Relaxed structures from a DFT study of Na on B's site in free-standing monolayer h-BN

They can include metastable forms and reference structures, such as a clean host or a free molecule. Learned potentials proposed many of the starting structures, and made any amorphous part.

A slab (B80N81Na), relaxed in HSE06:
162
Lattice="22.4557 0 0 -11.2278 19.4472 0 0 0 16" pbc="T T F"
N 3.746 7.934 6.749
N 6.242 7.925 6.737
B 4.993 8.647 6.726
B 7.491 8.64 6.743
N 2.49 10.09 6.738
N 4.988 10.085 6.708
N 7.486 10.079 6.732
B 3.738 10.806 6.72
B 6.236 10.799 6.719
N 3.734 12.246 6.73
N 6.23 12.236 6.736
B 4.983 12.961 6.747
B 7.494 4.324 6.849
N 4.999 5.773 6.81
N 7.494 5.763 6.803
N 9.99 5.758 6.84
B 3.752 6.498 6.802
B 6.246 6.486 6.778
B 8.742 6.48 6.802
N 1.247 7.935 6.812
N 8.74 7.919 6.774
N 11.236 7.916 6.84
B 9.987 8.637 6.8
B -0.003 8.651 6.832
B 2.495 8.651 6.761
N -0.007 10.091 6.805
N 9.984 10.076 6.798
B -1.255 10.811 6.837
B 1.241 10.81 6.767
B 8.734 10.795 6.77
B 11.23 10.796 6.845
N 8.728 12.232 6.797
N -1.259 12.252 6.836
N 1.238 12.25 6.77
B 7.477 12.949 6.786
B -0.01 12.971 6.81
B 2.487 12.968 6.76
N -0.012 14.411 6.829
N 2.485 14.407 6.791
N 4.98 14.4 6.793
N 7.469 14.383 6.847
B 1.238 15.129 6.824
B 3.735 15.124 6.814
B 9.976 0.001 6.917
N 7.484 1.445 6.931
N 9.984 1.441 6.912
N 12.486 1.438 6.937
B 6.239 2.168 6.938
B 8.736 2.161 6.903
B 11.236 2.157 6.916
N 6.245 3.608 6.884
N 8.74 3.601 6.871
N 11.239 3.598 6.902
B 5.001 4.334 6.882
B 9.99 4.318 6.869
B 12.49 4.314 6.921
N 2.507 5.788 6.866
N 12.488 5.755 6.902
B 1.253 6.497 6.875
B 11.239 6.476 6.858
B 13.736 6.474 6.925
N -3.739 7.92 6.943
N -1.248 7.929 6.889
N 13.732 7.915 6.907
N 16.226 7.916 6.948
B -4.986 8.641 6.938
B -2.496 8.647 6.902
B 12.483 8.636 6.87
B 14.978 8.638 6.924
N -4.993 10.085 6.922
N -2.501 10.089 6.877
N 12.479 10.077 6.871
N 14.972 10.081 6.919
B -6.241 10.807 6.927
B -3.749 10.81 6.899
B 13.724 10.801 6.906
N 11.226 12.235 6.877
N 13.719 12.243 6.932
N -6.248 12.252 6.939
N -3.754 12.253 6.901
B 9.975 12.949 6.87
B -5.002 12.975 6.932
B -2.507 12.973 6.875
B 12.469 12.96 6.934
N -2.51 14.414 6.89
B -3.76 15.136 6.933
B -1.26 15.132 6.869
B 6.228 15.114 6.855
N -1.26 16.572 6.891
N 1.24 16.569 6.86
N 3.737 16.564 6.869
N 6.228 16.552 6.939
B -2.51 17.292 6.925
B -0.008 17.289 6.886
B 2.492 17.285 6.883
B 4.988 17.279 6.933
N -2.506 18.732 6.932
N -0.003 18.729 6.908
N 2.5 18.725 6.926
B 1.251 19.445 6.923
B 7.471 0.005 6.955
N 14.99 1.433 7.004
N 4.989 1.454 7.009
B 3.749 2.186 7.049
B 13.74 2.153 6.968
N 3.757 3.624 6.967
N 13.739 3.594 6.964
N 16.24 3.588 7.047
B 14.99 4.31 6.993
B 2.515 4.356 6.974
N 17.482 5.749 7.015
N -2.482 5.757 7.015
N 0.007 5.778 6.959
N 14.985 5.752 6.969
B -3.73 6.476 6.991
B -1.243 6.488 6.952
B 16.233 6.472 6.977
B 14.959 12.974 6.958
N -7.506 14.42 7.004
N -5.009 14.418 6.955
N 9.968 14.382 6.953
N 12.463 14.4 7.003
B -6.259 15.141 6.999
B 8.713 15.091 6.957
B 11.21 15.108 7.039
B 13.696 15.14 7.048
N -6.268 16.584 7.034
N -3.763 16.577 6.952
B -5.014 17.298 6.998
N -5.013 18.738 7.003
N 5.001 18.719 6.998
B 3.754 19.44 6.975
B 4.964 0.016 7.051
N 17.499 1.425 7.127
B 16.247 2.147 7.058
N 18.743 3.58 7.133
N 1.278 3.658 7.114
B -2.47 4.312 7.104
B 0.015 4.342 7.086
B 17.492 4.304 7.064
N 8.699 16.511 7.099
N -8.772 16.589 7.133
B -7.522 17.308 7.103
B 7.475 17.263 7.07
N -7.524 18.75 7.135
B 6.259 19.43 7.092
B 2.443 0.053 7.217
N 2.507 1.484 7.194
B 18.762 2.132 7.201
N -1.22 3.602 7.168
N 11.197 16.534 7.185
B 12.403 17.305 7.213
N 7.498 18.702 7.156
B 1.274 2.233 7.331
B 9.931 17.227 7.321
N -9.99 18.732 7.347
N 20.015 1.408 7.368
B -1.182 2.151 7.39
B 8.773 19.395 7.384
N 0.094 1.593 7.706
N 9.895 18.567 7.7
Na -11.209 19.43 9.292

A slab (B80N81Na, charge -1, net moment 1 μB), relaxed in HSE06:
162
Lattice="22.4557 0 0 -11.2278 19.4472 0 0 0 16" pbc="T T F"
B 9.978 -0.002 6.84
B 12.472 0 6.818
N 12.468 1.442 6.829
N 14.96 1.443 6.838
B 13.716 2.163 6.831
N 13.714 3.605 6.836
N 16.207 3.608 6.839
B 14.963 4.326 6.832
N 14.962 5.768 6.831
N 17.458 5.77 6.829
B -3.745 6.486 6.84
B 16.213 6.487 6.822
N -3.744 7.927 6.812
N 16.213 7.929 6.816
B -4.991 8.646 6.804
B -2.492 8.64 6.821
B 14.966 8.65 6.848
N -4.989 10.085 6.794
N -2.491 10.081 6.792
N 0.005 10.08 6.848
B -6.238 10.807 6.827
B -3.739 10.802 6.781
B -1.242 10.8 6.803
N -6.233 12.243 6.836
N -3.736 12.241 6.77
N -1.241 12.24 6.779
N 1.253 12.241 6.841
B -4.986 12.964 6.801
B -2.489 12.961 6.766
B 0.006 12.961 6.798
N -4.98 14.399 6.813
N -2.487 14.401 6.763
N 0.007 14.402 6.784
B -3.737 15.122 6.793
B -1.242 15.122 6.771
B 1.254 15.123 6.811
N -3.732 16.561 6.818
N -1.241 16.563 6.779
N 1.251 16.564 6.804
B -2.492 17.283 6.81
B 0.003 17.284 6.794
B 2.499 17.285 6.833
N -2.492 18.724 6.847
N -0.001 18.725 6.808
N 2.491 18.726 6.825
B 14.966 0 6.85
N 9.975 1.44 6.875
N 17.448 1.447 6.918
B 8.722 2.157 6.942
B 11.22 2.161 6.86
B 16.211 2.164 6.86
N 11.22 3.603 6.884
N 18.699 3.613 6.915
B 9.971 4.321 6.937
B 12.467 4.324 6.865
B 17.459 4.326 6.856
N -2.501 5.771 6.892
N 12.468 5.767 6.882
B -1.245 6.476 6.919
B 11.22 6.487 6.929
B 13.716 6.488 6.86
N -1.245 7.921 6.869
N 13.717 7.929 6.875
B 0.003 8.637 6.889
B 12.471 8.652 6.929
N 2.498 10.08 6.927
N 14.968 10.089 6.861
B 1.252 10.8 6.871
B 13.721 10.815 6.93
N 3.747 12.244 6.929
B -7.481 12.969 6.918
B 2.501 12.963 6.874
N 2.501 14.403 6.854
B -6.23 15.123 6.904
B 3.749 15.126 6.897
N 3.745 16.565 6.879
B -4.984 17.281 6.908
B 4.997 17.288 6.928
N 4.98 18.728 6.9
B -3.744 19.441 6.928
B 17.457 0.003 6.957
N 7.481 1.436 6.984
B 18.702 2.167 6.972
N 8.726 3.6 6.974
B 7.473 4.315 7.036
B 19.954 4.327 6.951
N -0.001 5.757 7.005
N 7.479 5.759 7.036
N 9.974 5.764 6.958
B 1.245 6.471 7.018
B 8.725 6.482 7.002
N 1.248 7.918 6.955
N 3.74 7.917 7.02
N 6.234 7.92 7.04
N 8.729 7.925 7.014
N 11.223 7.928 6.954
B 2.495 8.637 6.968
B 4.987 8.64 7.02
B 7.481 8.645 7.031
B 9.976 8.65 6.999
N 4.991 10.083 6.998
N 7.486 10.088 7.039
N 9.98 10.09 7.031
N 12.473 10.091 6.964
B 3.745 10.802 6.952
B 6.239 10.809 7.02
B 11.228 10.818 7.028
N 6.242 12.249 7.022
N 13.724 12.25 6.973
B 4.996 12.968 6.971
N -7.473 14.399 6.957
N 4.995 14.407 6.96
B 6.246 15.133 7.023
N -6.217 16.554 6.961
N 6.241 16.57 7.011
N -4.979 18.72 6.963
N 19.926 1.46 7.107
B 6.223 2.148 7.092
N -1.267 3.621 7.065
N 6.231 3.594 7.099
B -0.003 4.305 7.098
B 4.973 4.302 7.138
N 2.489 5.751 7.092
N 4.983 5.752 7.093
B 3.734 6.47 7.07
B 6.228 6.475 7.057
B 8.734 10.816 7.054
N 8.738 12.256 7.091
N 11.231 12.254 7.092
B 7.492 12.978 7.071
B 9.989 12.989 7.134
B 12.479 12.984 7.084
N 7.492 14.416 7.094
B -8.716 15.132 7.121
B 7.498 17.297 7.102
N 7.459 18.734 7.069
B -6.235 19.43 7.125
B 19.948 0.012 7.197
N 4.99 1.429 7.195
B 21.192 2.166 7.196
N 1.24 3.583 7.222
N 3.733 3.582 7.218
B 2.481 4.298 7.183
N 9.992 14.423 7.216
N 12.485 14.412 7.19
B 8.746 15.149 7.184
N -8.694 16.543 7.245
N 8.744 16.582 7.224
B -7.465 17.274 7.155
N -7.446 18.705 7.247
B 3.716 2.125 7.311
B 11.246 15.166 7.308
B 1.223 2.107 7.398
B 10.015 17.334 7.398
N 2.494 1.404 7.513
N -0.06 1.517 7.453
N 11.26 16.585 7.512
N 9.884 18.74 7.454
B -9.891 17.303 7.663
B -8.703 19.361 7.663
N -9.759 18.599 8.14
Na 22.299 0.092 9.237

A slab (B80N81Na, charge -1, net moment 1 μB), relaxed in HSE06:
162
Lattice="22.4557 0 0 -11.2278 19.4472 0 0 0 16" pbc="T T F"
N -3.741 7.927 6.834
N -1.248 7.935 6.817
N 1.248 7.935 6.828
B -4.987 8.642 6.823
B -2.494 8.647 6.801
B 0 8.65 6.799
B 2.494 8.648 6.823
B 14.975 8.636 6.845
N -4.988 10.084 6.788
N -2.495 10.091 6.769
N 0 10.093 6.769
N 2.495 10.091 6.791
N 4.989 10.084 6.822
N 7.483 10.077 6.84
N 9.979 10.074 6.84
N 12.477 10.074 6.828
N 14.973 10.077 6.81
B -6.236 10.802 6.796
B -3.742 10.808 6.777
B -1.247 10.811 6.768
B 1.248 10.811 6.78
B 3.742 10.808 6.806
B 6.236 10.802 6.829
B 8.731 10.797 6.837
B 11.228 10.796 6.831
B 13.725 10.797 6.815
N -6.235 12.241 6.802
N -3.742 12.249 6.787
N 3.742 12.249 6.815
N 6.235 12.241 6.834
N 8.73 12.234 6.84
N 11.228 12.232 6.834
N 13.726 12.235 6.819
N -1.248 12.253 6.781
N 1.248 12.252 6.792
B -7.484 12.962 6.829
B -4.991 12.969 6.813
B -2.496 12.971 6.802
B 0 12.972 6.804
B 2.496 12.971 6.821
B 4.991 12.969 6.842
B 12.476 12.957 6.847
N -2.496 14.411 6.847
N 0 14.412 6.847
B -3.736 6.483 6.918
B -1.246 6.49 6.909
B 1.246 6.491 6.919
B 3.737 6.484 6.943
B 11.228 6.474 6.939
B 13.728 6.474 6.933
B 16.227 6.475 6.93
N 3.742 7.928 6.863
N 6.235 7.919 6.891
N 8.73 7.915 6.897
N 11.228 7.914 6.889
N 13.726 7.915 6.876
N 16.222 7.918 6.859
B 4.987 8.642 6.856
B 7.481 8.636 6.874
B 9.979 8.635 6.873
B 12.477 8.635 6.861
B 7.484 12.961 6.855
B 9.979 12.957 6.857
N -7.481 14.396 6.88
N -4.991 14.409 6.861
N 2.496 14.411 6.863
N 4.991 14.408 6.886
N 7.48 14.396 6.902
N 9.977 14.387 6.912
N 12.478 14.387 6.903
B -6.242 15.131 6.91
B -3.746 15.132 6.886
B -1.249 15.132 6.874
B 1.249 15.131 6.881
B 3.746 15.131 6.905
B 6.242 15.131 6.932
B 13.724 15.117 6.94
N -1.249 16.57 6.932
N 1.249 16.57 6.938
B 9.975 -0.001 7.03
B 12.48 -0.001 7.031
N 12.479 1.439 7.05
B 11.228 2.156 7.044
N 11.228 3.597 7.027
N 13.729 3.598 7.04
B 9.976 4.315 7.016
B 12.48 4.315 7.009
B 14.982 4.315 7.033
N -2.494 5.776 6.96
N 0 5.786 6.969
N 2.495 5.776 6.976
N 4.985 5.761 7.001
N 7.481 5.757 6.991
N 9.979 5.756 6.971
N 12.477 5.756 6.962
N 14.976 5.757 6.967
N 17.472 5.761 6.974
B 6.229 6.476 6.959
B 8.728 6.474 6.952
B 8.731 15.117 6.953
B 11.228 15.114 6.962
N -6.243 16.568 6.998
N -3.747 16.57 6.955
N 3.746 16.569 6.968
N 6.242 16.567 7.013
B -5.001 17.29 7.017
B -2.501 17.289 6.972
B 0 17.289 6.96
B 2.501 17.289 6.98
B 5.001 17.29 7.028
N -2.501 18.728 7.028
N 0 18.728 7.008
N 2.501 18.728 7.03
B 7.47 -0.001 7.077
B 14.985 -0.001 7.078
N 7.473 1.439 7.104
N 9.976 1.439 7.052
N 14.983 1.439 7.097
B 6.213 2.156 7.148
B 8.722 2.156 7.07
B 13.734 2.156 7.063
B 16.243 2.156 7.138
N 6.228 3.6 7.114
N 8.728 3.598 7.052
N 16.228 3.6 7.096
B -2.481 4.332 7.123
B 2.482 4.333 7.136
B 4.972 4.316 7.107
B 7.474 4.315 7.052
B 17.484 4.316 7.086
N -8.726 16.54 7.054
N 8.726 16.54 7.064
N 11.228 16.527 7.096
B -7.501 17.293 7.09
B 7.501 17.292 7.1
N -5.003 18.728 7.095
N 5.002 18.728 7.099
B 4.963 -0.001 7.185
B 17.493 0 7.185
N 4.969 1.441 7.225
N 17.487 1.442 7.218
N -1.248 3.646 7.249
N 3.732 3.607 7.207
N 18.724 3.607 7.192
B 0 4.346 7.162
B 9.985 17.27 7.188
B 12.471 17.27 7.185
N -7.505 18.729 7.219
N 7.505 18.729 7.223
B 3.698 2.156 7.319
B 18.757 2.156 7.309
N 1.248 3.646 7.254
B 2.435 0.006 7.394
B 20.02 0.007 7.395
N -9.945 18.637 7.444
N 9.944 18.637 7.446
N 2.462 1.458 7.516
N 19.993 1.459 7.511
B -1.189 2.229 7.664
B 1.188 2.228 7.667
N -0.001 1.694 8.142
Na 11.229 19.259 9.232

A slab (B80N81Na, charge -2), relaxed in HSE06:
162
Lattice="22.4557 0 0 -11.2278 19.4472 0 0 0 16" pbc="T T F"
B 0 8.637 6.635
N -2.495 10.084 6.598
N 0 10.083 6.577
N 2.495 10.084 6.598
B -3.743 10.804 6.617
B -1.248 10.802 6.573
B 1.248 10.802 6.573
B 3.743 10.804 6.618
N -3.743 12.246 6.608
N -1.248 12.245 6.555
N 1.248 12.245 6.555
N 3.743 12.246 6.609
B -2.497 12.967 6.583
B 0 12.965 6.555
B 2.497 12.966 6.583
N -2.496 14.406 6.597
N 0 14.406 6.565
N 2.496 14.406 6.597
B -1.25 15.127 6.592
B 1.25 15.127 6.591
N -1.248 16.567 6.623
N 1.248 16.567 6.623
B 0 17.287 6.638
B 9.977 -0.001 6.715
B 12.479 -0.001 6.715
N 9.978 1.44 6.75
N 12.477 1.44 6.749
N -3.742 7.923 6.696
N -1.247 7.922 6.67
N 1.247 7.922 6.671
N 3.742 7.923 6.696
N 6.236 7.922 6.731
N 16.22 7.922 6.73
B -4.987 8.642 6.691
B -2.493 8.638 6.65
B 2.493 8.638 6.651
B 4.987 8.642 6.692
B 7.483 8.646 6.74
B 14.973 8.646 6.739
N -4.99 10.085 6.656
N 4.99 10.085 6.657
N 7.486 10.087 6.737
N 14.97 10.087 6.736
B -6.238 10.809 6.699
B 6.238 10.809 6.7
N -6.238 12.246 6.713
N 6.238 12.246 6.714
B -4.994 12.97 6.67
B 4.994 12.97 6.67
N -4.991 14.407 6.698
N 4.991 14.407 6.698
B -3.748 15.129 6.662
B 3.748 15.129 6.662
N -3.743 16.567 6.702
N 3.743 16.567 6.701
B -2.501 17.287 6.68
B 2.501 17.287 6.679
N -2.495 18.727 6.724
N 0 18.727 6.678
N 2.495 18.727 6.723
B 8.723 2.157 6.802
B 11.228 2.158 6.753
B 13.733 2.157 6.802
N 8.73 3.601 6.809
N 11.228 3.601 6.768
N 13.726 3.601 6.808
B 7.474 4.316 6.845
B 9.976 4.319 6.78
B 12.479 4.319 6.78
B 14.982 4.316 6.844
N -2.496 5.767 6.845
N 2.496 5.767 6.846
N 4.986 5.759 6.837
N 7.483 5.761 6.802
N 9.979 5.762 6.773
N 12.476 5.762 6.773
N 14.973 5.761 6.801
N 17.469 5.759 6.836
B -3.736 6.477 6.79
B -1.244 6.473 6.784
B 1.244 6.473 6.785
B 3.736 6.477 6.791
B 6.229 6.477 6.788
B 8.728 6.482 6.775
B 11.228 6.483 6.769
B 13.728 6.482 6.774
B 16.227 6.477 6.787
N 8.732 7.924 6.759
N 11.228 7.925 6.772
N 13.724 7.925 6.759
B 9.979 8.649 6.776
B 12.476 8.649 6.776
N 9.98 10.088 6.807
N 12.475 10.088 6.807
B 8.734 10.817 6.798
B 13.722 10.817 6.797
B -7.487 12.975 6.812
B 7.487 12.975 6.813
B -6.244 15.134 6.816
B 6.244 15.133 6.816
B -5 17.289 6.816
B 5 17.289 6.816
B -3.751 19.445 6.815
B 3.752 19.445 6.814
N 7.48 1.44 6.855
N 14.976 1.44 6.854
N 6.235 3.6 6.931
N 16.221 3.6 6.929
N 0 5.765 6.851
B 11.228 10.818 6.85
N 11.228 12.249 6.942
N 8.734 12.251 6.855
N 13.721 12.251 6.855
N -7.482 14.403 6.875
N 7.482 14.403 6.875
N -6.235 16.565 6.885
N 6.235 16.565 6.884
N -4.986 18.726 6.873
N 4.986 18.726 6.872
B 6.217 2.153 6.964
B 16.239 2.153 6.963
B -2.485 4.318 7.034
B 2.485 4.318 7.034
B 4.972 4.308 6.954
B 17.484 4.308 6.953
B 9.983 12.989 6.973
B 12.473 12.989 6.973
N 4.988 1.44 7.106
N 17.468 1.44 7.105
N 3.74 3.6 7.095
N 18.716 3.6 7.093
B 0 4.314 7.073
N 9.981 14.409 7.121
N 12.475 14.409 7.121
B -8.731 15.137 7.065
B 8.731 15.137 7.064
B -7.491 17.29 7.104
B 7.491 17.29 7.103
B -6.247 19.441 7.056
B 6.247 19.441 7.055
N -1.258 3.629 7.18
N 1.259 3.629 7.18
N -8.714 16.544 7.212
N 8.714 16.544 7.212
N -7.456 18.723 7.204
N 7.456 18.723 7.203
B 3.707 2.141 7.268
B 18.749 2.141 7.267
B 11.228 15.168 7.29
N 2.506 1.449 7.588
N 19.95 1.449 7.587
B -1.211 2.207 7.647
B 1.211 2.207 7.647
N 11.228 16.555 7.61
B -9.923 17.298 7.677
B 9.923 17.298 7.677
B -8.713 19.395 7.667
B 8.713 19.395 7.666
N 0 1.701 8.074
N -9.753 18.599 8.107
N 9.752 18.599 8.107
Na 0 0.019 9.445

A slab (B80N81Na, charge -2), relaxed in HSE06:
162
Lattice="22.4557 0 0 -11.2278 19.4472 0 0 0 16" pbc="T T F"
N -2.496 10.082 6.625
N -0.001 10.082 6.592
N 2.495 10.082 6.617
B -3.744 10.803 6.648
B -1.248 10.801 6.589
B 1.247 10.801 6.585
B 3.743 10.803 6.638
N -3.744 12.244 6.625
N -1.248 12.244 6.563
N 1.248 12.244 6.56
N 3.743 12.244 6.617
B -2.498 12.965 6.589
B 0 12.964 6.556
B 2.497 12.966 6.585
N -2.497 14.405 6.594
N 0 14.405 6.561
N 2.496 14.406 6.591
B -1.25 15.127 6.587
B 1.249 15.127 6.586
N -1.249 16.566 6.62
N 1.248 16.566 6.62
B 0 17.287 6.642
B 9.976 -0.002 6.739
B 12.478 -0.002 6.741
N -3.743 7.922 6.741
N -1.248 7.921 6.694
N 1.247 7.921 6.689
N 3.742 7.922 6.729
B -4.988 8.641 6.749
B -2.494 8.637 6.683
B -0.001 8.636 6.653
B 2.493 8.637 6.674
B 4.987 8.641 6.735
N -4.991 10.083 6.704
N 4.99 10.083 6.692
B -6.238 10.807 6.749
B 6.238 10.807 6.736
N -6.238 12.244 6.741
N 6.237 12.245 6.731
B -4.994 12.969 6.683
B 4.994 12.969 6.674
N -4.992 14.406 6.695
N 4.991 14.406 6.688
B -3.749 15.129 6.656
B 3.748 15.129 6.651
N -3.744 16.566 6.692
N 3.744 16.566 6.689
B -2.501 17.287 6.677
B 2.501 17.287 6.677
N -2.496 18.726 6.733
N 0 18.727 6.696
N 2.495 18.726 6.735
N 9.978 1.439 6.796
N 12.477 1.439 6.798
B 11.227 2.157 6.814
B -3.736 6.476 6.833
B -1.245 6.472 6.805
B 1.244 6.472 6.801
B 3.735 6.475 6.821
B 6.228 6.476 6.848
N 6.235 7.921 6.792
N 8.731 7.923 6.849
N 16.219 7.922 6.806
B 7.482 8.644 6.81
B 14.973 8.644 6.823
N 7.485 10.085 6.794
N 14.97 10.085 6.805
B -7.488 12.973 6.833
B 7.487 12.974 6.823
B -6.245 15.133 6.807
B 6.245 15.133 6.798
B -5.001 17.288 6.804
B 5.001 17.289 6.799
B -3.752 19.444 6.825
B 3.751 19.444 6.826
N 7.48 1.438 6.882
N 14.975 1.439 6.886
B 8.722 2.156 6.85
B 13.732 2.156 6.855
N 8.73 3.599 6.878
N 11.227 3.599 6.852
N 13.725 3.599 6.885
B 7.474 4.315 6.908
B 9.976 4.318 6.867
B 12.478 4.318 6.871
B 14.981 4.315 6.917
N -2.497 5.765 6.872
N -0.001 5.763 6.864
N 2.495 5.765 6.864
N 4.986 5.758 6.879
N 7.482 5.76 6.876
N 9.979 5.761 6.874
N 12.476 5.761 6.879
N 14.972 5.761 6.888
N 17.469 5.758 6.892
B 8.727 6.481 6.865
B 11.227 6.482 6.876
B 13.727 6.481 6.875
B 16.226 6.476 6.861
N 11.227 7.924 6.878
N 13.724 7.923 6.859
B 9.979 8.648 6.869
B 12.476 8.648 6.874
N 9.979 10.086 6.882
N 12.475 10.086 6.886
B 8.733 10.815 6.851
B 11.227 10.816 6.915
B 13.722 10.814 6.86
N 8.733 12.249 6.883
N 13.721 12.249 6.891
N -7.483 14.402 6.872
N 7.483 14.403 6.863
N -6.237 16.565 6.866
N 6.236 16.565 6.859
N -4.987 18.726 6.867
N 4.987 18.726 6.865
B 6.216 2.151 6.988
B 16.239 2.151 6.994
N 6.234 3.599 6.972
N 16.221 3.599 6.981
B 2.483 4.316 7.048
B 4.971 4.307 6.987
B 17.484 4.307 6.997
N 11.227 12.248 6.978
B 9.983 12.988 6.991
B 12.472 12.987 6.995
B 8.732 15.138 7.045
B -6.248 19.44 7.049
B 6.248 19.44 7.047
N 4.986 1.438 7.112
N 17.469 1.439 7.114
N 3.739 3.598 7.111
N 18.716 3.599 7.118
B -2.484 4.316 7.053
B -0.001 4.312 7.082
N 9.981 14.409 7.112
N 12.475 14.409 7.116
B -8.732 15.137 7.053
B -7.493 17.29 7.083
B 7.493 17.291 7.075
N -1.258 3.626 7.189
N 1.257 3.626 7.187
N -8.717 16.545 7.189
N 8.717 16.545 7.18
N -7.459 18.723 7.188
N 7.459 18.723 7.18
B 3.705 2.139 7.275
B 18.75 2.139 7.278
B 11.227 15.168 7.277
N 2.504 1.445 7.588
N 19.952 1.445 7.588
N 11.227 16.556 7.587
B -1.21 2.203 7.657
B 1.209 2.204 7.656
B -9.925 17.298 7.656
B 9.923 17.298 7.653
B -8.715 19.393 7.656
B 8.714 19.392 7.653
N 0 1.7 8.092
N -9.756 18.597 8.091
N 9.754 18.596 8.091
Na -0.001 -0.001 9.444

A slab (B80N81Na, charge +1, net moment 1 μB), relaxed in rev-vdW-DF2:
162
Lattice="22.5838 0 0 -11.2919 19.5581 0 0 0 16" pbc="T T F"
B 7.528 0.001 6.843
B 10.038 0.001 6.794
B 12.547 0 6.798
N 7.528 1.449 6.845
N 10.037 1.449 6.799
N 12.547 1.449 6.802
B 8.783 2.173 6.817
B 11.292 2.173 6.797
B 13.803 2.173 6.821
N 8.783 3.622 6.814
N 11.293 3.622 6.797
N 13.802 3.621 6.815
B 7.529 4.347 6.83
B 10.039 4.346 6.8
B 12.547 4.345 6.8
B 15.056 4.346 6.83
N 7.529 5.795 6.818
N 10.038 5.795 6.798
N 12.547 5.795 6.797
N 15.057 5.794 6.814
B 6.275 6.52 6.826
B 8.783 6.519 6.804
B 11.292 6.519 6.795
B 13.802 6.519 6.8
B 16.311 6.518 6.82
N -3.764 7.968 6.812
N -1.255 7.969 6.826
N 1.255 7.969 6.829
N 3.765 7.969 6.82
N 6.274 7.968 6.81
N 8.783 7.968 6.803
N 11.292 7.968 6.798
N 13.802 7.968 6.797
N 16.311 7.968 6.801
B -5.018 8.693 6.796
B -2.51 8.692 6.803
B -0.001 8.693 6.81
B 2.51 8.694 6.81
B 5.019 8.692 6.807
B 7.528 8.692 6.806
B 10.038 8.692 6.805
B 12.547 8.691 6.801
B 15.056 8.692 6.796
N -5.019 10.141 6.784
N -2.51 10.142 6.778
N 0 10.142 6.78
N 2.509 10.142 6.787
N 5.019 10.141 6.797
N 7.528 10.141 6.811
N 10.037 10.141 6.82
N 12.547 10.141 6.814
N 15.056 10.141 6.799
B -6.274 10.865 6.793
B -3.765 10.866 6.776
B -1.255 10.866 6.771
B 1.254 10.865 6.775
B 3.763 10.866 6.788
B 6.274 10.865 6.808
B 8.783 10.864 6.827
B 11.292 10.865 6.831
B 13.802 10.865 6.817
N -6.274 12.314 6.806
N -3.765 12.315 6.774
N -1.256 12.315 6.76
N 1.254 12.315 6.766
N 3.764 12.314 6.788
N 6.273 12.313 6.822
N 13.801 12.314 6.846
B -7.529 13.038 6.843
B -5.019 13.039 6.795
B -2.51 13.039 6.766
B -0.001 13.039 6.76
B 2.509 13.039 6.777
B 5.018 13.038 6.812
N -5.02 14.488 6.812
N -2.511 14.488 6.771
N -0.001 14.488 6.761
N 2.509 14.488 6.782
N 5.018 14.487 6.832
B -3.765 15.213 6.797
B -1.255 15.213 6.766
B 1.254 15.212 6.772
B 3.763 15.212 6.813
N -3.765 16.661 6.813
N -1.255 16.661 6.775
N 1.254 16.661 6.78
N 3.763 16.66 6.829
B -2.51 17.385 6.796
B -0.001 17.386 6.778
B 2.509 17.385 6.806
N -2.51 18.834 6.807
N 0 18.834 6.786
N 2.509 18.834 6.815
B 15.055 0 6.853
N 15.057 1.449 6.853
B 6.275 2.175 6.884
B 16.312 2.172 6.891
N 6.274 3.623 6.866
N 16.311 3.621 6.869
B 5.02 4.347 6.891
B 17.566 4.346 6.89
N -2.509 5.797 6.895
N 0 5.798 6.922
N 2.511 5.799 6.899
N 5.02 5.796 6.856
N 17.566 5.794 6.851
B -3.765 6.52 6.85
B -1.255 6.521 6.879
B 1.256 6.521 6.882
B 3.765 6.522 6.856
N 8.782 12.313 6.859
N 11.292 12.313 6.869
B 7.526 13.037 6.859
B 10.037 13.037 6.894
B 12.546 13.037 6.885
N -7.528 14.487 6.883
N 7.525 14.484 6.903
B -6.274 15.211 6.863
B 6.272 15.21 6.885
N -6.273 16.661 6.903
N 6.271 16.659 6.926
B -5.018 17.386 6.863
B 5.017 17.384 6.882
N -5.018 18.834 6.883
N 5.017 18.833 6.898
B 5.022 0.002 6.958
B 17.562 0.001 6.974
N 17.565 1.449 6.963
N 5.02 1.451 6.952
B 3.764 2.175 7.014
B 18.821 2.172 7.021
N 3.767 3.625 6.963
N 18.82 3.622 6.962
B -2.512 4.349 6.971
B 0 4.353 7.025
B 2.515 4.353 6.975
N 10.036 14.484 6.966
N 12.546 14.485 6.954
B -8.782 15.208 6.959
B 8.78 15.204 6.978
B 11.29 15.21 7.016
N -8.778 16.653 7.045
B -7.526 17.384 7.002
B 7.522 17.382 7.028
N -7.519 18.833 7.044
N 2.517 1.455 7.147
N -1.257 3.633 7.066
N 1.261 3.636 7.068
N 8.773 16.648 7.071
N 11.29 16.651 7.149
N 7.517 18.83 7.069
B 2.511 0.003 7.195
B 20.07 -0.001 7.223
N 20.071 1.451 7.161
B -1.256 2.178 7.221
B 1.261 2.181 7.218
B 10.034 17.376 7.221
B 12.544 17.382 7.196
N 0.004 1.578 7.5
N -9.94 18.778 7.458
N 9.927 18.766 7.502
Na -11.282 19.554 9.24
